Relaxed point defects in Ge2GaSe2Al (R3m)

Each is one defect in a periodic cell, named by the atoms that it adds and removes. Nearby atoms may have rearranged, and its site needn't be the most stable one. Unless it was free, the lattice is the bulk crystal's, which may come from another functional.

Al in place of one Ge atom (Al9Ga8Ge15Se16, charge -3), loosely relaxed in r2SCAN+rVV10:
48
Lattice="1.9314 -10.0358 0 -9.6569 -3.3453 0 0 -4.4604 -11.2036" pbc="T T T"
Se -7.703 -15.458 -9.761
Se -7.568 -9.036 -9.76
Se -2.075 -5.692 -9.751
Se -5.763 -12.304 -9.521
Se -1.893 -12.308 -9.495
Se -3.835 -8.956 -9.529
Se -3.99 -15.691 -9.413
Se -0.01 -8.806 -9.42
Al -5.766 -10.07 -8.553
Al -3.931 -6.693 -8.55
Al 0.486 -13.679 -8.499
Al -7.773 -13.36 -8.55
Al -3.793 -13.447 -8.523
Al -1.859 -10.092 -8.527
Al -8.297 -7.038 -8.445
Al -0.004 -6.062 -8.448
Ge -7.742 -13.419 -6.081
Ge -3.87 -13.427 -6.057
Ge -5.801 -10.065 -6.09
Ge -1.919 -10.047 -6.059
Ge -3.866 -6.713 -6.084
Ge -7.777 -6.77 -6.032
Ge 0.017 -6.659 -6.035
Al -1.895 -3.401 -6.043
Ge -5.81 -14.549 -5.205
Ge -7.723 -11.189 -5.204
Ge -3.861 -11.18 -5.204
Ge -0.002 -11.198 -5.189
Ge -5.791 -7.839 -5.205
Ge -1.923 -7.812 -5.199
Ge -3.852 -4.492 -5.193
Ge -0.011 -4.49 -5.005
Ga -7.724 -11.183 -2.775
Ga -3.869 -11.186 -2.787
Ga -0.003 -11.168 -2.786
Ga -5.791 -7.869 -2.777
Ga -1.929 -7.814 -2.77
Ga -7.736 -4.531 -2.781
Ga -3.873 -4.535 -2.79
Ga 0.019 -4.523 -2.637
Se -5.784 -12.323 -1.67
Se -3.877 -2.281 -1.681
Se -7.671 -8.989 -1.578
Se -3.84 -8.971 -1.642
Se 0.005 -8.933 -1.639
Se -5.801 -5.654 -1.641
Se -1.957 -5.63 -1.572
Se -0.006 -2.242 -1.606

Al in place of one Se atom (Al9Ga8Ge16Se15, charge -1), relaxed in r2SCAN+rVV10:
48
Lattice="1.9314 -10.0358 0 -9.6569 -3.3453 0 0 -4.4604 -11.2036" pbc="T T T"
Se -7.761 -15.571 -9.576
Se -3.886 -15.577 -9.621
Se -5.831 -12.249 -9.561
Se -1.935 -12.241 -9.576
Se -7.74 -8.898 -9.57
Se -3.85 -8.913 -9.578
Se -0.011 -8.898 -9.563
Se -1.918 -5.536 -9.559
Al -3.883 -6.666 -8.559
Al -7.757 -13.35 -8.45
Al -3.885 -13.365 -8.526
Al -0.011 -13.35 -8.474
Al -5.791 -10.014 -8.518
Al -1.919 -10.012 -8.464
Al -7.739 -6.662 -8.535
Al 0.008 -6.684 -8.467
Ge -3.882 -13.371 -6.073
Ge -5.803 -10.029 -6.078
Ge -7.748 -6.681 -6.081
Ge -3.874 -6.677 -6.121
Ge -7.767 -13.364 -5.989
Ge -1.909 -10.037 -6.005
Ge -0.006 -6.727 -6.017
Ge -1.938 -3.313 -6.03
Ge -5.81 -14.494 -5.175
Ge -3.867 -11.143 -5.176
Ge -5.799 -7.791 -5.218
Ge -3.878 -4.461 -5.204
Ge -0.009 -4.478 -5.183
Ge -7.695 -11.133 -5.085
Ge -1.982 -7.794 -5.127
Ge -0.003 -11.159 -5.021
Ga -5.822 -7.804 -2.799
Ga -3.909 -4.479 -2.788
Ga 0.005 -4.522 -2.759
Ga -3.848 -11.166 -2.748
Ga -1.989 -7.804 -2.652
Ga -7.728 -4.483 -2.743
Ga -7.685 -11.147 -2.614
Ga 0.009 -11.214 -2.519
Al -0.007 -8.918 -1.824
Se -3.974 -8.935 -1.657
Se -5.793 -5.61 -1.664
Se -1.997 -5.515 -1.663
Se -5.703 -12.306 -1.632
Se -7.681 -8.871 -1.646
Se 0.076 -2.354 -1.624
Se -3.916 -2.332 -1.632

Al in place of one Se atom (Al9Ga8Ge16Se15, charge -3), loosely relaxed in r2SCAN+rVV10:
48
Lattice="1.9314 -10.0358 0 -9.6569 -3.3453 0 0 -4.4604 -11.2036" pbc="T T T"
Se -1.925 -5.626 -9.659
Se -3.832 -15.593 -9.555
Se -7.651 -15.516 -9.605
Se -5.822 -12.221 -9.586
Se -2.011 -12.184 -9.581
Se -3.889 -8.92 -9.592
Se -0.002 -8.935 -9.572
Se -7.755 -8.903 -9.542
Al 0.008 -13.365 -8.779
Al -3.898 -13.348 -8.514
Al -5.815 -10.016 -8.49
Al -1.955 -9.985 -8.462
Al -3.811 -6.718 -8.494
Al -0.03 -6.73 -8.467
Al -7.71 -6.648 -8.509
Al -7.709 -13.338 -8.445
Ge -1.937 -3.32 -6.267
Ge -3.891 -13.374 -6.077
Ge -7.753 -6.683 -6.072
Ge -7.783 -13.342 -6.008
Ge -5.838 -10.052 -6.049
Ge -1.91 -10.002 -6.021
Ge -3.823 -6.729 -6.041
Ge -0.03 -6.732 -6.022
Ge -3.838 -4.45 -5.277
Ge -5.825 -14.485 -5.175
Ge -3.863 -11.136 -5.187
Ge -5.808 -7.801 -5.202
Ge -0.057 -4.459 -5.235
Ge -0.015 -11.215 -5.113
Ge -7.752 -11.131 -5.03
Ge -1.936 -7.814 -4.992
Ga -3.873 -11.181 -2.755
Ga -5.824 -7.841 -2.788
Ga -3.832 -4.438 -2.844
Ga -0.017 -4.448 -2.791
Ga -7.725 -4.468 -2.748
Ga -0.027 -10.876 -2.623
Ga -8.031 -11.309 -2.547
Ga -1.667 -7.978 -2.52
Se -5.751 -12.301 -1.682
Se -3.944 -8.953 -1.693
Se -7.737 -8.867 -1.703
Se -5.748 -5.59 -1.74
Se -1.961 -5.508 -1.704
Se -3.895 -2.292 -1.709
Se 0.041 -2.271 -1.703
Al 0.016 -9.006 -0.971

Al in place of one Se atom (Al9Ga8Ge16Se15, charge -2, atomic moments summing to 0.3 μB), relaxed in r2SCAN+rVV10:
48
Lattice="1.9314 -10.0358 0 -9.6569 -3.3453 0 0 -4.4604 -11.2036" pbc="T T T"
Se -7.729 -15.552 -9.587
Se -3.874 -15.582 -9.601
Se -5.827 -12.241 -9.579
Se -1.956 -12.221 -9.577
Se -7.743 -8.9 -9.572
Se -3.866 -8.913 -9.582
Se -0.014 -8.903 -9.576
Se -1.925 -5.557 -9.614
Al -0.004 -13.357 -8.557
Al -3.888 -13.357 -8.525
Al -7.745 -13.339 -8.456
Al -5.804 -10.018 -8.507
Al -1.932 -10.001 -8.464
Al -7.734 -6.66 -8.529
Al -3.859 -6.677 -8.538
Al -0.006 -6.692 -8.476
Ge -3.883 -13.37 -6.08
Ge -5.821 -10.045 -6.067
Ge -7.751 -6.679 -6.082
Ge -3.845 -6.705 -6.091
Ge -1.94 -3.319 -6.104
Ge -7.773 -13.358 -6.005
Ge -1.909 -10.017 -6.015
Ge -0.017 -6.728 -6.027
Ge -5.813 -14.487 -5.18
Ge -3.864 -11.138 -5.184
Ge -5.801 -7.797 -5.222
Ge -3.867 -4.463 -5.23
Ge -0.023 -4.473 -5.203
Ge -0.009 -11.179 -5.063
Ge -7.724 -11.137 -5.063
Ge -1.957 -7.801 -5.058
Ga -3.858 -11.171 -2.755
Ga -5.821 -7.819 -2.803
Ga -7.728 -4.48 -2.751
Ga -3.87 -4.469 -2.808
Ga 0.002 -4.484 -2.773
Ga -7.848 -11.231 -2.582
Ga -0.011 -11.064 -2.579
Ga -1.827 -7.885 -2.582
Se -5.716 -12.311 -1.664
Se -7.702 -8.87 -1.682
Se -3.964 -8.941 -1.683
Se -5.773 -5.602 -1.702
Se -1.971 -5.508 -1.68
Se -3.911 -2.321 -1.675
Se 0.058 -2.314 -1.664
Al 0.002 -8.963 -1.345

Ge in place of one Ga atom (Al8Ga7Ge17Se16, charge -1), relaxed in r2SCAN+rVV10:
48
Lattice="1.9314 -10.0358 0 -9.6569 -3.3453 0 0 -4.4604 -11.2036" pbc="T T T"
Se -7.714 -15.598 -9.589
Se -3.862 -15.595 -9.581
Se -5.802 -12.244 -9.574
Se -1.958 -12.232 -9.62
Se -7.729 -8.906 -9.565
Se -3.876 -8.897 -9.562
Se -0.004 -8.911 -9.59
Se -1.934 -5.574 -9.586
Al -0.021 -13.356 -8.582
Al -7.728 -13.374 -8.516
Al -3.863 -13.366 -8.517
Al -5.797 -10.026 -8.494
Al -1.93 -10.021 -8.517
Al -7.722 -6.68 -8.503
Al -3.864 -6.67 -8.497
Al 0.002 -6.687 -8.511
Ge -7.725 -13.39 -6.055
Ge -3.859 -13.385 -6.06
Ge -1.929 -10.043 -6.058
Ge -7.69 -6.693 -6.056
Ge 0.014 -6.724 -6.064
Ge -1.932 -3.352 -6.144
Ge -5.798 -10.041 -6.043
Ge -3.858 -6.696 -6.043
Ge -5.788 -14.505 -5.166
Ge -3.857 -11.159 -5.165
Ge 0.002 -11.175 -5.162
Ge -1.92 -7.814 -5.161
Ge -3.847 -4.46 -5.16
Ge 0.035 -4.487 -5.22
Ge -7.715 -11.173 -5.135
Ge -5.774 -7.817 -5.131
Ge -1.148 -3.843 -3.159
Ga -3.878 -11.164 -2.735
Ga -7.712 -11.075 -2.701
Ga -0.017 -11.131 -2.707
Ga -5.861 -7.874 -2.698
Ga -1.942 -7.807 -2.734
Ga -7.731 -4.488 -2.741
Ga -3.89 -4.467 -2.702
Se -5.782 -12.306 -1.653
Se -7.71 -8.941 -1.652
Se -3.845 -8.947 -1.651
Se -0.005 -8.883 -1.642
Se -5.835 -5.614 -1.635
Se -3.899 -2.218 -1.591
Se 0.015 -2.168 -1.595
Se -2.008 -5.668 -1.55

Ge in place of one Al atom (Al7Ga8Ge17Se16, charge -1), loosely relaxed in r2SCAN+rVV10:
48
Lattice="1.9314 -10.0358 0 -9.6569 -3.3453 0 0 -4.4604 -11.2036" pbc="T T T"
Se -1.956 -12.182 -9.651
Se -3.918 -15.637 -9.632
Se -1.901 -5.631 -9.645
Se -7.764 -15.597 -9.498
Se -5.788 -12.245 -9.526
Se -7.739 -8.907 -9.54
Se -3.896 -8.885 -9.53
Se 0.007 -8.914 -9.538
Al -3.796 -13.418 -8.562
Al -7.816 -6.621 -8.568
Al -7.694 -13.451 -8.547
Al -5.803 -10.027 -8.507
Al -1.942 -10.028 -8.545
Al -0.02 -6.68 -8.532
Al -3.875 -6.596 -8.548
Ge -1.145 -14.017 -7.991
Ge -7.705 -13.358 -6.08
Ge -3.853 -13.396 -6.068
Ge -1.951 -10.029 -6.082
Ge -7.715 -6.685 -6.099
Ge -3.855 -6.662 -6.06
Ge -0.006 -6.711 -6.071
Ge -5.793 -10.019 -6.047
Ge -1.932 -3.341 -5.918
Ge -5.794 -14.506 -5.169
Ge -3.864 -11.164 -5.178
Ge -7.719 -11.144 -5.161
Ge 0.004 -11.103 -5.188
Ge -5.79 -7.785 -5.168
Ge -1.936 -7.808 -5.165
Ge 0.039 -4.488 -5.179
Ge -3.888 -4.471 -5.029
Ga -3.873 -11.17 -2.755
Ga -0.011 -11.149 -2.758
Ga -7.737 -11.153 -2.738
Ga -5.805 -7.803 -2.741
Ga -1.937 -7.821 -2.739
Ga -7.728 -4.47 -2.745
Ga -0.001 -4.474 -2.747
Ga -3.898 -4.494 -2.628
Se -5.799 -12.28 -1.636
Se -7.723 -8.928 -1.619
Se -3.867 -8.942 -1.64
Se -0.001 -8.932 -1.621
Se -5.837 -5.607 -1.559
Se -1.924 -5.597 -1.602
Se -3.864 -2.226 -1.618
Se -0.013 -2.241 -1.642

Ge in place of one Al atom (Al7Ga8Ge17Se16, charge -3), relaxed in r2SCAN+rVV10:
48
Lattice="1.9314 -10.0358 0 -9.6569 -3.3453 0 0 -4.4604 -11.2036" pbc="T T T"
Se -1.847 -6.144 -9.896
Se -2.201 -11.933 -9.767
Se -3.926 -15.646 -9.683
Se -7.619 -15.535 -9.573
Se 0.083 -9.027 -9.452
Se -7.735 -8.935 -9.476
Se -5.72 -12.278 -9.367
Se -3.963 -8.746 -9.318
Ge -0.598 -13.751 -8.607
Al -0.02 -6.774 -8.558
Al -7.757 -6.629 -8.571
Al -7.615 -13.471 -8.475
Al -3.483 -13.543 -8.485
Al -5.772 -10.053 -8.46
Al -2.022 -9.94 -8.515
Al -3.807 -6.13 -8.465
Ge -7.752 -6.693 -6.097
Ge -0.05 -6.697 -6.083
Ge -2.053 -3.347 -6.075
Ge -7.748 -13.402 -6.013
Ge -3.851 -13.425 -6.036
Ge -5.842 -10.041 -6.005
Ge -1.955 -10.036 -6.047
Ge -3.898 -6.63 -6.03
Ge -3.888 -11.179 -5.172
Ge -5.822 -7.79 -5.161
Ge -1.978 -7.802 -5.159
Ge -0.06 -4.446 -5.232
Ge -5.796 -14.517 -5.15
Ge -7.782 -11.161 -5.14
Ge -0.033 -11.172 -5.136
Ge -3.89 -4.461 -4.996
Ga -3.886 -11.191 -2.757
Ga -0.028 -4.48 -2.803
Ga -7.793 -11.172 -2.722
Ga -0.048 -11.161 -2.714
Ga -5.841 -7.811 -2.736
Ga -1.95 -7.807 -2.732
Ga -7.721 -4.515 -2.735
Ga -3.923 -4.489 -2.614
Se -0.013 -2.269 -1.65
Se -5.831 -12.301 -1.649
Se -7.759 -8.938 -1.624
Se -3.894 -8.945 -1.65
Se -0.041 -8.93 -1.556
Se -1.927 -5.579 -1.598
Se -3.911 -2.231 -1.567
Se -5.854 -5.64 -1.505

Ge in place of one Al atom (Al7Ga8Ge17Se16, charge -5), loosely relaxed in r2SCAN+rVV10:
48
Lattice="1.9314 -10.0358 0 -9.6569 -3.3453 0 0 -4.4604 -11.2036" pbc="T T T"
Se -2.615 -11.945 -10.499
Se -1.758 -5.946 -9.834
Se -3.725 -15.564 -9.588
Se -7.555 -15.666 -9.539
Se -5.863 -12.31 -9.388
Se 0.038 -9.151 -9.425
Se -7.682 -8.965 -9.415
Se -3.802 -8.932 -9.063
Al -3.571 -13.245 -8.684
Al -1.971 -10.566 -8.608
Al -0.037 -6.848 -8.562
Al -7.598 -6.608 -8.572
Al -7.688 -13.583 -8.434
Al -5.718 -10.093 -8.449
Al -3.499 -5.394 -8.326
Ge -0.953 -12.937 -8.16
Ge -3.905 -13.448 -6.182
Ge -1.915 -10.092 -6.114
Ge -0.026 -6.757 -6.082
Ge -7.721 -6.675 -6.116
Ge -3.814 -6.591 -6.11
Ge -7.738 -13.485 -5.953
Ge -5.809 -10.09 -5.999
Ge -2.051 -3.346 -5.858
Ge -5.762 -7.786 -5.268
Ge 0.002 -4.487 -5.269
Ge -3.838 -11.243 -5.213
Ge -1.966 -7.854 -5.174
Ge -5.759 -14.545 -5.069
Ge -7.751 -11.213 -5.141
Ge -0.045 -11.151 -4.995
Ge -3.979 -4.459 -4.985
Ga -0.011 -4.46 -2.866
Ga -3.918 -11.275 -2.822
Ga -5.829 -7.817 -2.83
Ga -7.79 -11.228 -2.728
Ga -1.987 -7.807 -2.735
Ga -7.76 -4.591 -2.663
Ga -0.062 -11.162 -2.604
Ga -4.013 -4.449 -2.609
Se -3.958 -9.042 -1.769
Se -7.745 -8.958 -1.695
Se -1.94 -5.49 -1.725
Se -5.831 -12.346 -1.629
Se -0.048 -2.358 -1.571
Se -0.04 -8.905 -1.522
Se -5.859 -5.709 -1.451
Se -3.956 -2.222 -1.517

Ge in place of one Al atom (Al7Ga8Ge17Se16, charge -2, atomic moments summing to 0.5 μB), relaxed in r2SCAN+rVV10:
48
Lattice="1.9314 -10.0358 0 -9.6569 -3.3453 0 0 -4.4604 -11.2036" pbc="T T T"
Se -2.131 -12.019 -9.761
Se -1.839 -5.871 -9.793
Se -3.937 -15.62 -9.638
Se -7.757 -15.617 -9.478
Se -5.779 -12.271 -9.454
Se 0.039 -8.974 -9.508
Se -7.73 -8.923 -9.514
Se -3.933 -8.792 -9.446
Al -7.799 -6.636 -8.555
Al -7.682 -13.48 -8.503
Al -3.7 -13.434 -8.537
Al -5.784 -10.034 -8.49
Al -1.993 -9.977 -8.545
Al -0.008 -6.737 -8.548
Al -3.848 -6.401 -8.509
Ge -0.876 -13.871 -8.303
Ge -3.845 -13.409 -6.06
Ge -1.944 -10.035 -6.075
Ge -7.719 -6.695 -6.086
Ge -0.018 -6.702 -6.08
Ge -7.716 -13.377 -6.038
Ge -5.805 -10.029 -6.033
Ge -3.866 -6.65 -6.041
Ge -1.975 -3.357 -5.965
Ge -5.784 -14.513 -5.156
Ge -3.865 -11.171 -5.18
Ge -7.739 -11.146 -5.15
Ge -0.005 -11.137 -5.161
Ge -5.791 -7.793 -5.156
Ge -1.945 -7.809 -5.164
Ge 0.009 -4.473 -5.185
Ge -3.887 -4.468 -5.026
Ga -3.875 -11.179 -2.76
Ga -0.002 -4.48 -2.761
Ga -7.75 -11.162 -2.726
Ga -0.03 -11.149 -2.735
Ga -5.819 -7.803 -2.729
Ga -1.943 -7.808 -2.737
Ga -7.724 -4.502 -2.734
Ga -3.92 -4.493 -2.631
Se -5.803 -12.296 -1.64
Se -7.724 -8.942 -1.606
Se -3.876 -8.947 -1.646
Se -0.016 -8.917 -1.595
Se -1.925 -5.582 -1.611
Se -0.018 -2.257 -1.646
Se -3.886 -2.227 -1.597
Se -5.852 -5.627 -1.517

Ge in place of one Al atom (Al7Ga8Ge17Se16, charge -4, atomic moments summing to 0.5 μB), loosely relaxed in r2SCAN+rVV10:
48
Lattice="1.9314 -10.0358 0 -9.6569 -3.3453 0 0 -4.4604 -11.2036" pbc="T T T"
Se -2.622 -11.95 -10.344
Se -1.771 -5.872 -9.856
Se -3.785 -15.593 -9.593
Se -7.664 -15.695 -9.499
Se 0.004 -9.115 -9.467
Se -7.692 -8.97 -9.455
Se -5.912 -12.322 -9.408
Se -3.837 -8.884 -9.098
Al -3.688 -13.319 -8.686
Al -1.964 -10.442 -8.594
Al -0.053 -6.807 -8.591
Al -7.672 -6.645 -8.576
Al -7.746 -13.575 -8.453
Al -5.73 -10.086 -8.467
Al -3.543 -5.457 -8.334
Ge -0.969 -12.975 -8.063
Ge -3.843 -13.414 -6.161
Ge -1.908 -10.108 -6.101
Ge -7.707 -6.697 -6.116
Ge -0.003 -6.749 -6.107
Ge -3.821 -6.615 -6.115
Ge -7.754 -13.474 -5.979
Ge -5.815 -10.097 -6.011
Ge -1.982 -3.39 -5.81
Ge -5.754 -7.805 -5.258
Ge -5.753 -14.53 -5.152
Ge -3.842 -11.216 -5.19
Ge -1.944 -7.851 -5.221
Ge 0.051 -4.516 -5.209
Ge -7.752 -11.218 -5.141
Ge -0.033 -11.173 -4.999
Ge -3.941 -4.482 -4.982
Ga -3.885 -11.251 -2.792
Ga -5.814 -7.825 -2.817
Ga -1.955 -7.826 -2.793
Ga 0.026 -4.487 -2.809
Ga -7.786 -11.208 -2.723
Ga -7.708 -4.551 -2.726
Ga -0.057 -11.154 -2.607
Ga -3.986 -4.459 -2.607
Se -3.91 -9.004 -1.749
Se -1.937 -5.554 -1.719
Se -5.821 -12.336 -1.638
Se -7.709 -8.967 -1.64
Se 0.002 -2.307 -1.624
Se -0.047 -8.894 -1.535
Se -5.852 -5.694 -1.485
Se -3.934 -2.237 -1.507

Ge in place of one Se atom (Al8Ga8Ge17Se15, charge -2), relaxed in r2SCAN+rVV10:
48
Lattice="1.9314 -10.0358 0 -9.6569 -3.3453 0 0 -4.4604 -11.2036" pbc="T T T"
Se -7.706 -15.554 -9.577
Se -3.859 -15.586 -9.574
Se -5.818 -12.236 -9.576
Se -1.969 -12.217 -9.567
Se -7.743 -8.902 -9.561
Se -3.872 -8.908 -9.58
Se -0.01 -8.908 -9.572
Se -1.932 -5.576 -9.609
Al -0.002 -13.362 -8.589
Al -3.883 -13.354 -8.511
Al -7.732 -13.348 -8.467
Al -5.803 -10.015 -8.498
Al -1.94 -10.004 -8.473
Al -7.725 -6.662 -8.514
Al -3.847 -6.684 -8.513
Al -0.016 -6.692 -8.482
Ge -3.884 -13.377 -6.068
Ge -5.821 -10.045 -6.055
Ge -7.748 -6.684 -6.071
Ge -3.838 -6.708 -6.062
Ge -1.939 -3.325 -6.128
Ge -7.766 -13.357 -6.022
Ge -1.92 -10.014 -6.029
Ge -0.017 -6.719 -6.034
Ge -5.816 -14.491 -5.174
Ge -3.864 -11.143 -5.179
Ge -5.8 -7.798 -5.205
Ge -3.86 -4.46 -5.221
Ge -0.028 -4.468 -5.199
Ge -0.011 -11.18 -5.108
Ge -7.733 -11.138 -5.08
Ge -1.942 -7.806 -5.061
Ga -3.873 -11.176 -2.75
Ga -5.806 -7.835 -2.786
Ga -3.856 -4.462 -2.795
Ga -0.009 -4.461 -2.767
Ga -0.016 -10.967 -2.651
Ga -7.735 -4.465 -2.746
Ga -7.943 -11.272 -2.622
Ga -1.757 -7.933 -2.61
Se -5.77 -12.288 -1.673
Se -7.72 -8.899 -1.697
Se -3.915 -8.946 -1.68
Se -5.78 -5.599 -1.701
Se -1.953 -5.546 -1.685
Se -3.883 -2.282 -1.691
Se 0.027 -2.269 -1.678
Ge -0.006 -8.975 -1.251

Ge in place of one Se atom (Al8Ga8Ge17Se15, charge -1, atomic moments summing to 0.5 μB), relaxed in r2SCAN+rVV10:
48
Lattice="1.9314 -10.0358 0 -9.6569 -3.3453 0 0 -4.4604 -11.2036" pbc="T T T"
Se -7.746 -15.568 -9.573
Se -3.877 -15.586 -9.593
Se -5.821 -12.244 -9.566
Se -1.945 -12.231 -9.574
Se -7.742 -8.896 -9.567
Se -3.87 -8.908 -9.569
Se -0.013 -8.903 -9.566
Se -1.925 -5.552 -9.577
Al -7.745 -13.351 -8.468
Al -3.878 -13.361 -8.521
Al -0.011 -13.357 -8.515
Al -5.805 -10.018 -8.504
Al -1.933 -10.011 -8.477
Al -7.739 -6.661 -8.521
Al -3.867 -6.669 -8.532
Al -0.002 -6.684 -8.482
Ge -3.881 -13.376 -6.07
Ge -5.809 -10.038 -6.058
Ge -7.746 -6.684 -6.069
Ge -3.865 -6.691 -6.087
Ge -1.939 -3.33 -6.061
Ge -7.755 -13.368 -6.011
Ge -1.924 -10.032 -6.021
Ge -0.011 -6.714 -6.031
Ge -5.806 -14.495 -5.167
Ge -3.868 -11.15 -5.168
Ge -5.801 -7.797 -5.2
Ge -3.873 -4.463 -5.201
Ge -0.012 -4.472 -5.176
Ge -0.007 -11.164 -5.091
Ge -7.721 -11.141 -5.102
Ge -1.957 -7.802 -5.119
Ga -5.812 -7.813 -2.781
Ga -3.871 -4.475 -2.781
Ga -3.864 -11.162 -2.74
Ga -1.907 -7.845 -2.66
Ga -7.734 -4.478 -2.738
Ga 0.002 -4.491 -2.748
Ga -7.767 -11.182 -2.643
Ga -0.009 -11.136 -2.622
Se -3.933 -8.931 -1.655
Se -5.782 -5.596 -1.669
Se -1.962 -5.546 -1.657
Se -5.743 -12.298 -1.639
Se -7.699 -8.891 -1.65
Ge -0.004 -8.937 -1.639
Se -3.899 -2.302 -1.649
Se 0.034 -2.299 -1.636

Se in place of one Ga atom (Al8Ga7Ge16Se17, charge +1), relaxed in r2SCAN+rVV10:
48
Lattice="1.9314 -10.0358 0 -9.6569 -3.3453 0 0 -4.4604 -11.2036" pbc="T T T"
Se -7.732 -15.615 -9.552
Se -3.888 -15.62 -9.554
Se -5.794 -12.256 -9.607
Se -7.73 -8.901 -9.558
Se -3.853 -8.918 -9.61
Se 0.008 -8.889 -9.582
Se -1.92 -5.547 -9.562
Se -1.898 -12.288 -9.544
Al -3.857 -6.691 -8.552
Al -7.716 -13.371 -8.539
Al -3.866 -13.377 -8.541
Al 0.03 -13.388 -8.45
Al -5.778 -10.031 -8.545
Al -1.92 -10.036 -8.55
Al -7.743 -6.694 -8.476
Al 0.005 -6.666 -8.503
Ge -7.717 -13.407 -6.087
Ge -3.869 -13.375 -6.094
Ge -1.933 -10.066 -6.103
Ge -5.771 -10.049 -6.088
Ge -3.843 -6.684 -6.103
Ge -7.698 -6.692 -5.993
Ge 0.007 -6.742 -6.023
Ge -1.939 -3.343 -5.961
Ge -5.783 -14.484 -5.163
Ge -7.686 -11.182 -5.2
Ge -3.851 -11.162 -5.177
Ge 0.003 -11.123 -5.154
Ge -5.747 -7.826 -5.197
Ge -1.949 -7.845 -5.199
Ge -3.899 -4.475 -5.176
Ge 0.016 -4.499 -5.13
Ga -7.692 -11.25 -2.794
Ga -3.861 -11.151 -2.752
Ga -1.975 -7.888 -2.793
Ga -5.696 -7.791 -2.789
Ga -3.97 -4.451 -2.763
Ga -0.02 -11.072 -2.734
Ga -7.72 -4.394 -2.749
Se 0.003 -4.521 -2.574
Se -7.56 -9.029 -1.673
Se -5.76 -12.24 -1.607
Se -3.857 -8.958 -1.608
Se -0.015 -8.854 -1.637
Se -2.158 -5.739 -1.645
Se -5.849 -5.599 -1.633
Se -3.852 -2.234 -1.644
Se 0.016 -1.922 -1.554

Se in place of one Ga atom (Al8Ga7Ge16Se17, charge -1), relaxed in r2SCAN+rVV10:
48
Lattice="1.9314 -10.0358 0 -9.6569 -3.3453 0 0 -4.4604 -11.2036" pbc="T T T"
Se -1.979 -12.239 -9.679
Se -7.735 -15.594 -9.558
Se -5.821 -12.217 -9.585
Se -3.892 -8.892 -9.585
Se -0.029 -8.877 -9.6
Se -1.97 -5.571 -9.569
Se -3.923 -15.603 -9.546
Se -7.741 -8.889 -9.541
Al -3.884 -13.346 -8.551
Al -0.062 -13.343 -8.596
Al -1.948 -10.035 -8.563
Al -7.752 -13.343 -8.53
Al -5.803 -10.011 -8.487
Al -3.909 -6.675 -8.502
Al -0.017 -6.662 -8.492
Al -7.77 -6.688 -8.435
Ge -2.022 -3.3 -6.169
Ge -3.895 -13.372 -6.105
Ge -7.752 -13.35 -6.071
Ge -1.944 -10.066 -6.118
Ge -3.916 -6.686 -6.053
Ge -5.808 -10.026 -6.038
Ge -7.768 -6.704 -5.967
Ge -0.013 -6.707 -6.03
Ge -5.817 -14.474 -5.185
Ge -3.862 -11.158 -5.179
Ge -0.009 -11.15 -5.18
Ge -1.97 -7.841 -5.235
Ge -3.896 -4.442 -5.202
Ge -0.14 -4.445 -5.225
Ge -7.723 -11.141 -5.105
Ge -5.815 -7.818 -5.092
Ga -3.811 -11.169 -2.75
Ga -1.934 -7.94 -2.836
Ga -3.924 -4.5 -2.778
Ga -7.695 -4.385 -2.773
Se -0.635 -4.148 -2.832
Ga 0.079 -11.157 -2.74
Ga -7.663 -11.078 -2.664
Ga -5.842 -7.906 -2.656
Se -5.686 -12.258 -1.65
Se -3.793 -8.983 -1.659
Se -0.001 -8.885 -1.69
Se -2.162 -5.823 -1.699
Se -5.847 -5.599 -1.679
Se -3.8 -2.271 -1.665
Se 0.109 -1.821 -1.504
Se -7.507 -9.059 -1.43

Se in place of one Ga atom (Al8Ga7Ge16Se17, charge -3), loosely relaxed in r2SCAN+rVV10:
48
Lattice="1.9314 -10.0358 0 -9.6569 -3.3453 0 0 -4.4604 -11.2036" pbc="T T T"
Se -0.003 -8.974 -9.703
Se -3.873 -15.613 -9.583
Se -1.964 -12.275 -9.586
Se -5.764 -12.247 -9.567
Se -7.699 -8.912 -9.614
Se -1.969 -5.566 -9.574
Se -7.709 -15.624 -9.544
Se -3.876 -8.868 -9.492
Al 0.012 -6.748 -8.651
Al -7.723 -13.359 -8.54
Al -3.859 -13.405 -8.475
Al -0.043 -13.363 -8.543
Al -5.798 -10.023 -8.484
Al -1.91 -10.033 -8.513
Al -7.707 -6.714 -8.472
Al -3.885 -6.649 -8.439
Ge 0.003 -6.791 -6.233
Ge -7.726 -13.345 -6.083
Ge -5.794 -10.022 -6.051
Ge -2.004 -3.296 -6.137
Ge -3.872 -13.448 -6.027
Ge -1.92 -10.037 -6.048
Ge -7.703 -6.725 -6.022
Ge -3.868 -6.676 -6.009
Ge -0.068 -4.538 -5.436
Ge -3.856 -11.193 -5.212
Ge -1.909 -7.794 -5.16
Ge -5.843 -14.525 -5.146
Ge -7.725 -11.12 -5.135
Ge 0.028 -11.135 -5.143
Ge -5.773 -7.821 -5.066
Ge -3.835 -4.454 -5.093
Se -0.675 -4.9 -3.211
Ga -3.8 -11.16 -2.794
Ga -1.663 -7.305 -2.762
Ga 0.123 -11.064 -2.694
Ga -7.619 -11.025 -2.672
Ga -7.813 -4.524 -2.711
Ga -3.507 -4.501 -2.669
Ga -5.715 -7.863 -2.613
Se -3.674 -8.985 -1.819
Se -5.826 -5.539 -1.77
Se -5.687 -12.293 -1.733
Se 0.052 -8.763 -1.695
Se -3.76 -2.199 -1.709
Se -0.01 -1.96 -1.459
Se -7.435 -9.004 -1.443
Se -2.631 -5.96 -0.99
